Relaxed surfaces of La3InO6 (Cmc21)

Miller indices refer to the conventional cell with roughly a = 9.5 Å, b = 12.0 Å, c = 5.9 Å. A slab's termination, or an adsorbate's site, needn't be the most stable one. Unless it was free, the lattice is the bulk crystal's, which may come from another functional.

A (110) slab (6 In, 18 La and 36 O atoms), relaxed in r2SCAN with the first 26 atoms held:
60
Lattice="5.8425 0 0 0 7.6038 0 0 0 37.3935" pbc="T T F"
O 4.34 1.264 14.222
La 5.589 6.805 14.332
O 4.474 4.361 14.756
O 1.553 4.955 15.229
La 2.668 2.51 15.653
O 1.419 0.448 15.763
In 2.524 6.391 16.371
O 4.523 6.685 16.605
La 5.589 4.497 17.233
O 4.245 2.525 17.416
O 1.324 2.776 17.616
La 5.841 0.748 17.931
O 1.419 6.173 18.126
O 4.34 4.855 19.268
La 2.92 2.675 19.463
O 4.245 0.647 19.778
O 1.324 0.898 19.977
La 2.668 6.53 20.16
O 1.602 4.342 20.788
In 5.445 4.637 21.023
O 4.34 2.975 21.631
La 5.589 0.913 21.74
O 4.474 6.072 22.165
O 1.553 6.666 22.637
La 2.668 4.222 23.062
O 1.419 2.16 23.172
O 1.644 2.967 8.13
La 2.523 0.864 8.358
O 1.52 6.471 8.392
In 2.45 4.71 8.874
O 4.431 4.873 9.289
O 4.235 0.88 9.847
La 5.634 2.907 9.913
O 1.308 1.04 10.277
La 5.809 6.614 10.454
O 1.371 4.54 10.717
O 4.343 3.112 11.906
La 2.921 0.958 12.069
O 4.244 6.562 12.34
O 1.321 6.797 12.579
La 2.669 4.833 12.716
O 1.611 2.635 13.367
In 5.459 2.921 13.648
In 2.537 0.503 23.745
O 4.532 0.789 24.026
La 5.59 6.194 24.677
O 4.242 4.23 24.815
O 1.322 4.466 25.054
La 0 2.466 25.324
O 1.421 0.312 25.488
O 4.292 6.487 26.676
La 2.888 4.413 26.939
O 4.229 2.383 27.116
La 2.713 0.517 27.481
O 1.314 2.543 27.546
O 1.51 6.155 28.105
In 5.371 6.317 28.52
La 5.444 2.56 29.036
O 4.441 4.556 29.002
O 4.565 0.457 29.264
